Relaxed surfaces of Na3N8Hf4In2F (R-3m)

Miller indices refer to the conventional cell with roughly a = 3.3 Å, c = 74.8 Å. A slab's termination, or an adsorbate's site, needn't be the most stable one. Unless it was free, the lattice is the bulk crystal's, which may come from another functional.

A (0001) slab (2 F, 8 Hf, 4 In, 16 N and 6 Na atoms), relaxed in r2SCAN:
36
Lattice="3.3017 0 0 0 5.7187 0 0 0 40.243" pbc="T T F"
Na 0 0.061 7.746
N 0 1.874 9.334
N 1.651 4.803 9.262
Hf 0 3.786 10.158
Hf 1.651 0.972 10.259
N 1.651 2.877 11.633
N 0 5.716 11.669
Hf 1.651 4.768 13.031
Hf 0 1.912 13.056
N 1.651 0.962 13.965
N 0 3.814 13.965
In 1.651 0.956 16.223
In 0 3.814 16.219
N 0 0.002 17.089
N 1.651 2.863 17.091
Na 0 1.908 18.806
Na 1.651 4.766 18.805
F 1.651 0.953 20.121
F 0 3.812 20.121
Na 1.651 2.859 21.438
Na 0 5.717 21.437
N 0 1.905 23.154
N 1.651 4.762 23.152
In 1.651 0.95 24.02
In 0 3.811 24.024
N 1.651 0.944 26.278
N 0 3.811 26.278
Hf 1.651 2.857 27.212
Hf 0 5.713 27.187
N 0 1.909 28.574
N 1.651 4.748 28.61
Hf 1.651 0.934 29.984
Hf 0 3.839 30.085
N 0 0.032 30.909
N 1.651 2.822 30.981
Na 0 1.845 32.497

A (0001) slab (1 F, 4 Hf, 2 In, 8 N and 3 Na atoms), relaxed in r2SCAN with the first 10 atoms held:
18
Lattice="3.3017 0 0 -1.6508 2.8594 0 0 0 38.4703" pbc="T T F"
Hf 0 1.906 13.048
N 1.651 0.953 13.95
In 1.651 0.953 16.238
N 0 0 17.09
Na 0 1.906 18.806
F 1.651 0.953 20.121
Na 0 0 21.437
N 0 1.906 23.153
In 1.651 0.953 24.005
N 1.651 0.953 26.293
Na 0 0 7.501
N 0 1.906 9.263
Hf 1.651 0.953 10.222
N 0 0 11.622
Hf 0 0 27.266
N 0 1.906 28.552
Hf 1.651 0.953 30.115
N 0 0 30.851
